Relaxed surfaces of N3Hf4Sn2 (P-3m1)

Miller indices refer to the conventional cell with roughly a = 3.2 Å, c = 14.8 Å. A slab's termination, or an adsorbate's site, needn't be the most stable one. Unless it was free, the lattice is the bulk crystal's, which may come from another functional.

A (0001) slab with O added as an adsorbate (16 Hf, 12 N, 1 O and 8 Sn atoms), relaxed in RPBE with the first 20 atoms held:
37
Lattice="6.5238 0 0 -3.2619 5.6498 0 0 0 27.9015" pbc="T T F"
Sn 1.631 0.942 6.212
Sn 4.893 0.942 6.212
Sn 0 3.767 6.212
Sn 3.262 3.767 6.212
Hf 0 0 8.817
Hf 3.262 0 8.817
Hf -1.631 2.825 8.817
Hf 1.631 2.825 8.817
N 0 1.883 10.086
N 3.262 1.883 10.086
N -1.631 4.708 10.086
N 1.631 4.708 10.086
Hf 1.631 0.942 11.345
Hf 4.893 0.942 11.345
Hf 0 3.767 11.345
Hf 3.262 3.767 11.345
N 0 0 12.701
N 3.262 0 12.701
N -1.631 2.825 12.701
N 1.631 2.825 12.701
Hf 0.002 1.882 14.06
Hf 3.261 1.887 14.057
Hf -1.634 4.707 14.057
Hf 1.63 4.709 14.062
N 1.65 0.931 15.308
N 4.886 0.945 15.299
N -0.006 3.771 15.299
N 3.261 3.767 15.313
Hf 0.004 0.026 16.583
Hf -1.619 2.818 16.592
Hf 1.61 2.808 16.583
Hf 0.02 5.638 16.591
Sn 3.269 1.878 19.044
Sn -1.623 4.705 19.044
Sn 1.707 4.664 19.075
Sn 0.002 1.882 19.606
O 1.945 0.761 20.277

A (0001) slab with O added as an adsorbate (16 Hf, 12 N, 1 O and 8 Sn atoms), relaxed in RPBE with the first 20 atoms held:
37
Lattice="6.5238 0 0 -3.2619 5.6498 0 0 0 27.9015" pbc="T T F"
Sn 1.631 0.942 6.212
Sn 4.893 0.942 6.212
Sn 0 3.767 6.212
Sn 3.262 3.767 6.212
Hf 0 0 8.817
Hf 3.262 0 8.817
Hf -1.631 2.825 8.817
Hf 1.631 2.825 8.817
N 0 1.883 10.086
N 3.262 1.883 10.086
N -1.631 4.708 10.086
N 1.631 4.708 10.086
Hf 1.631 0.942 11.345
Hf 4.893 0.942 11.345
Hf 0 3.767 11.345
Hf 3.262 3.767 11.345
N 0 0 12.701
N 3.262 0 12.701
N -1.631 2.825 12.701
N 1.631 2.825 12.701
Hf 0.009 1.884 14.058
Hf 3.26 1.882 14.052
Hf -1.626 4.715 14.058
Hf 1.628 4.706 14.062
N 1.624 0.938 15.323
N 4.898 0.951 15.297
N -0.003 3.765 15.299
N 3.272 3.766 15.297
Hf 3.271 0.013 16.591
Hf 1.647 2.827 16.591
Hf 4.89 2.823 16.577
Hf 3.241 5.638 16.585
Sn 0.089 2.023 19.027
Sn -1.466 4.715 19.027
Sn 3.359 1.939 19.192
Sn 1.588 4.683 19.542
O 0.296 0.171 20.042

A (0001) slab (16 Hf, 12 N and 8 Sn atoms), relaxed in RPBE with the first 20 atoms held:
36
Lattice="6.5238 0 0 -3.2619 5.6498 0 0 0 27.9015" pbc="T T F"
Sn 1.631 0.942 6.212
Sn 4.893 0.942 6.212
Sn 0 3.767 6.212
Sn 3.262 3.767 6.212
Hf 0 0 8.817
Hf 3.262 0 8.817
Hf -1.631 2.825 8.817
Hf 1.631 2.825 8.817
N 0 1.883 10.086
N 3.262 1.883 10.086
N -1.631 4.708 10.086
N 1.631 4.708 10.086
Hf 1.631 0.942 11.345
Hf 4.893 0.942 11.345
Hf 0 3.767 11.345
Hf 3.262 3.767 11.345
N 0 0 12.701
N 3.262 0 12.701
N -1.631 2.825 12.701
N 1.631 2.825 12.701
Hf 0 1.883 14.06
Hf 3.262 1.884 14.059
Hf -1.631 4.708 14.059
Hf 1.632 4.708 14.059
N 1.632 0.941 15.308
N 4.892 0.941 15.308
N 0 3.767 15.308
N 3.262 3.766 15.307
Hf 3.262 0 16.58
Hf -1.631 2.825 16.578
Hf 1.632 2.825 16.578
Hf -3.261 5.649 16.578
Sn 0.001 1.883 19.164
Sn 3.262 1.883 19.166
Sn -1.631 4.708 19.166
Sn 1.632 4.707 19.166
